Relaxed structures: Fm-3m Au(111) on Fm-3m RbBr(100)

10 cells of Au(111) on 3 of RbBr(100), with [1-21] along [011]; the film is strained by +0.1% and −3.7% in the plane and +2.5% along its normal. The learned potential PET-MAD placed the film on the substrate, for up to three pairs of terminations. DFT then relaxed up to 6 Å on each side of the interface, with the rest of the substrate held and the rest of the film rigid, and the same atoms of each slab alone.

The interface (Au50Br18Rb18), relaxed in r2SCAN+rVV10:
86
Lattice="4.8483 0 0 0 14.5449 0 0 0 44.8" pbc="T T F"
Br 4.847 -0.001 7.255
Rb 2.424 2.425 7.256
Br 4.847 4.847 7.255
Rb 2.424 7.273 7.256
Br 4.847 9.696 7.255
Rb 2.424 12.121 7.256
Rb 0.011 0.009 10.67
Br 2.419 2.424 10.678
Rb 0.011 4.857 10.67
Br 2.419 7.273 10.678
Rb 0.011 9.705 10.67
Br 2.419 12.121 10.678
Br 0 0 14.11
Rb 2.424 2.424 14.11
Br 0 4.848 14.11
Rb 2.424 7.272 14.11
Br 0 9.697 14.11
Rb 2.424 12.121 14.11
Rb 0 0 17.538
Br 2.424 2.424 17.538
Rb 0 4.848 17.538
Br 2.424 7.272 17.538
Rb 0 9.697 17.538
Br 2.424 12.121 17.538
Rb 2.429 2.422 20.977
Br 0.006 4.848 20.965
Rb 2.432 7.27 20.988
Br 0.007 9.694 20.98
Rb 2.431 12.12 20.986
Br 0.005 14.541 20.963
Rb 0.009 0.015 24.379
Br 2.432 2.423 24.41
Rb 0.012 4.832 24.382
Br 2.461 7.258 24.447
Rb 0.024 9.7 24.406
Br 2.457 12.139 24.44
Au 3.044 1.025 27.637
Au 3.044 3.944 27.644
Au 3.042 6.846 27.579
Au 3.043 12.668 27.584
Au 0.613 2.485 27.655
Au 0.622 5.391 27.715
Au 0.615 8.305 27.688
Au 3.041 9.757 27.671
Au 0.614 11.209 27.682
Au 0.622 14.122 27.717
Au 4.719 1.035 30.128
Au 2.296 2.481 30.108
Au 4.719 3.929 30.129
Au 2.303 5.396 30.109
Au 4.712 6.848 30.119
Au 2.298 8.291 30.11
Au 4.72 9.755 30.135
Au 2.298 11.216 30.11
Au 4.713 12.659 30.12
Au 2.304 14.113 30.109
Au 1.538 1.024 32.525
Au 3.962 2.479 32.525
Au 1.538 3.933 32.525
Au 3.962 5.388 32.525
Au 1.538 6.842 32.525
Au 3.962 8.297 32.525
Au 1.538 9.751 32.525
Au 3.962 11.206 32.525
Au 1.538 12.66 32.525
Au 3.962 14.115 32.525
Au 3.156 1.019 34.961
Au 0.732 2.473 34.961
Au 3.156 3.928 34.961
Au 0.732 5.382 34.961
Au 3.156 6.837 34.961
Au 0.732 8.291 34.961
Au 3.156 9.745 34.961
Au 0.732 11.2 34.961
Au 3.156 12.655 34.961
Au 0.732 14.109 34.961
Au 4.78 1.02 37.46
Au 2.355 2.474 37.46
Au 4.78 3.929 37.46
Au 2.355 5.383 37.46
Au 4.78 6.838 37.46
Au 2.355 8.292 37.46
Au 4.78 9.747 37.46
Au 2.355 11.201 37.46
Au 4.78 12.656 37.46
Au 2.355 14.11 37.46

The strained slab of Fm-3m Au(111) alone (Au50), relaxed in r2SCAN+rVV10:
50
Lattice="4.8483 0 0 0 14.5449 0 0 0 23.04" pbc="T T F"
Au 3.057 1.03 6.64
Au 0.632 2.484 6.641
Au 3.057 3.938 6.641
Au 0.633 5.393 6.642
Au 3.057 6.848 6.641
Au 0.632 8.302 6.642
Au 3.057 9.757 6.641
Au 0.633 11.211 6.641
Au 3.057 12.666 6.64
Au 0.633 14.12 6.64
Au 4.699 1.021 9.11
Au 2.275 2.475 9.11
Au 4.699 3.93 9.11
Au 2.274 5.384 9.11
Au 4.699 6.839 9.111
Au 2.275 8.294 9.11
Au 4.699 9.749 9.111
Au 2.275 11.203 9.11
Au 4.699 12.657 9.109
Au 2.275 14.111 9.11
Au 1.491 1.016 11.524
Au 3.915 2.47 11.524
Au 1.491 3.925 11.524
Au 3.915 5.379 11.524
Au 1.491 6.833 11.524
Au 3.915 8.288 11.524
Au 1.491 9.743 11.524
Au 3.915 11.197 11.524
Au 1.491 12.652 11.524
Au 3.915 14.106 11.524
Au 3.11 1.01 13.96
Au 0.685 2.464 13.96
Au 3.11 3.919 13.96
Au 0.685 5.373 13.96
Au 3.11 6.828 13.96
Au 0.685 8.282 13.96
Au 3.11 9.737 13.96
Au 0.685 11.191 13.96
Au 3.11 12.646 13.96
Au 0.685 14.1 13.96
Au 4.733 1.011 16.459
Au 2.309 2.465 16.459
Au 4.733 3.92 16.459
Au 2.309 5.374 16.459
Au 4.733 6.829 16.459
Au 2.309 8.283 16.459
Au 4.733 9.738 16.459
Au 2.309 11.192 16.459
Au 4.733 12.647 16.459
Au 2.309 14.101 16.459
